Relaxed structures: I4/m Nb5Se4(100) on Fm-3m Al(110)

2 cells of Nb5Se4(100) on 6 of Al(110), with [001] along [1-1-1]; the film is strained by +0.0% and −1.6% in the plane and +0.8% along its normal. The learned potential PET-MAD placed the film on the substrate, for up to three pairs of terminations. DFT then relaxed up to 6 Å on each side of the interface, with the rest of the substrate held and the rest of the film rigid, and the same atoms of each slab alone.

The interface (54 Al, 30 Nb and 24 Se atoms), relaxed in r2SCAN+rVV10:
108
Lattice="5.6254 3.9777 0 -5.6254 7.9555 0 0 0 43.2" pbc="T T F"
Al 0 0.001 7.566
Al -2.813 3.978 7.566
Al 0 3.978 7.566
Al 2.812 3.978 7.566
Al -2.813 7.956 7.566
Al 0 7.956 7.566
Al 1.405 1.988 8.885
Al -1.407 5.965 8.885
Al 1.406 5.965 8.885
Al 4.218 5.965 8.885
Al -1.407 9.943 8.885
Al 1.406 9.943 8.885
Al -2.812 3.976 10.358
Al 0.001 3.976 10.358
Al 2.814 3.976 10.358
Al -5.624 7.954 10.358
Al -2.812 7.954 10.358
Al 0.001 7.954 10.358
Al -1.405 1.987 11.728
Al 1.407 1.987 11.728
Al -4.218 5.965 11.728
Al -1.405 5.965 11.728
Al 1.407 5.965 11.728
Al -1.405 9.943 11.728
Al 0 0 13.168
Al -2.813 3.978 13.168
Al 0 3.978 13.168
Al 2.813 3.978 13.168
Al -2.813 7.955 13.168
Al 0 7.956 13.168
Al -1.388 1.982 14.541
Al -1.412 5.983 14.55
Al 1.429 1.976 14.58
Al 1.395 5.975 14.563
Al 1.393 9.948 14.559
Al -1.402 9.954 14.604
Al 2.773 7.918 15.912
Al 0.025 0.019 16.037
Al 0.014 3.976 15.977
Al 2.839 4.018 16.007
Al -0.024 7.944 16.004
Al -2.789 7.966 16.037
Al -1.385 2.021 17.273
Al -1.386 5.862 17.27
Al 1.374 9.937 17.295
Al 1.443 2.094 17.364
Al 1.352 5.877 17.406
Al -1.39 10.058 17.468
Al 2.539 7.959 18.575
Al -0.258 7.787 18.782
Al -4.991 7.989 18.922
Al -2.68 6.493 19.543
Al -2.669 9.187 19.679
Se 0.934 3.947 19.771
Se 3.986 5.598 19.848
Al -0.193 9.952 20.447
Nb 1.584 6.384 20.699
Nb -1.575 4.161 20.789
Nb 0.566 1.75 21.326
Nb 3.154 3.528 21.307
Se -0.837 6.469 21.949
Se 1.71 8.758 21.903
Nb 0.749 4.225 22.543
Nb 3.621 6.105 22.595
Se 5.24 3.865 23.028
Se 2.415 1.848 23.145
Nb -1.868 4.683 23.731
Nb 1.185 6.834 23.747
Nb 0.11 2.165 24.495
Nb 2.917 4.122 24.475
Se -3.125 6.703 24.741
Se -0.3 8.7 24.733
Se 0.421 4.676 25.242
Se 3.276 6.613 25.362
Nb -2.753 9.178 25.594
Nb 0.036 11.188 25.578
Nb -0.946 6.614 26.282
Nb 1.867 8.603 26.282
Se 0.574 1.486 26.972
Se 3.386 3.475 26.972
Nb -3.456 7.182 27.543
Nb -0.643 9.171 27.543
Se -1.865 4.924 28.116
Se 0.948 6.913 28.116
Nb 2.47 1.786 28.806
Nb 5.283 3.775 28.806
Nb -1.335 7.16 29.508
Nb 1.478 9.148 29.508
Se 1.048 3.793 29.66
Se 3.86 5.782 29.66
Se -3.775 7.629 30.35
Se -0.962 9.618 30.35
Nb -1.416 4.299 30.578
Nb 1.397 6.288 30.578
Nb 0.449 1.657 31.212
Nb 3.261 3.646 31.212
Se -0.821 6.434 32.076
Se 1.991 8.423 32.076
Nb 0.757 4.215 32.367
Nb 3.569 6.203 32.367
Se 2.247 2.097 33.168
Se 5.06 4.086 33.168
Nb -1.6 4.554 33.882
Nb 1.213 6.543 33.882
Nb -0.169 2.531 34.395
Nb 2.644 4.52 34.395
Se 0.321 4.82 35.764
Se 3.134 6.809 35.764

The strained slab of I4/m Nb5Se4(100) alone (30 Nb and 24 Se atoms), relaxed in r2SCAN+rVV10:
54
Lattice="5.6254 3.9777 0 -5.6254 7.9555 0 0 0 30.24" pbc="T T F"
Se 1.269 3.55 6.927
Se 4.082 5.539 6.925
Nb -1.054 3.857 8.276
Nb 1.754 5.843 8.276
Nb 0.366 1.837 8.811
Nb 3.185 3.831 8.811
Se -0.681 6.308 9.422
Se 2.133 8.296 9.414
Nb 0.84 4.158 10.258
Nb 3.652 6.147 10.262
Se 2.434 1.903 10.596
Se 5.247 3.892 10.598
Nb -1.683 4.733 11.394
Nb 1.138 6.728 11.394
Nb 0.184 2.101 12.073
Nb 2.998 4.09 12.073
Se -3.067 6.699 12.298
Se -0.254 8.688 12.299
Se 0.509 4.625 12.97
Se 3.323 6.612 12.976
Nb -2.707 9.174 13.169
Nb 0.105 11.165 13.169
Nb -0.895 6.609 13.872
Nb 1.918 8.598 13.872
Se 0.625 1.482 14.562
Se 3.438 3.471 14.562
Nb -3.405 7.177 15.134
Nb -0.592 9.166 15.134
Se -1.814 4.92 15.706
Se 0.999 6.908 15.706
Nb -3.104 9.737 16.396
Nb -0.291 11.726 16.396
Nb -1.284 7.155 17.098
Nb 1.529 9.144 17.098
Se 1.099 3.789 17.25
Se 3.912 5.778 17.25
Se -3.724 7.624 17.94
Se -0.911 9.613 17.94
Nb -1.365 4.294 18.168
Nb 1.448 6.283 18.168
Nb 0.5 1.653 18.802
Nb 3.313 3.642 18.802
Se -0.77 6.43 19.666
Se 2.043 8.419 19.666
Nb 0.808 4.21 19.958
Nb 3.621 6.199 19.958
Se 2.299 2.093 20.758
Se 5.111 4.082 20.758
Nb -1.549 4.55 21.472
Nb 1.264 6.538 21.472
Nb -0.117 2.527 21.985
Nb 2.695 4.515 21.985
Se 0.373 4.815 23.354
Se 3.186 6.804 23.354
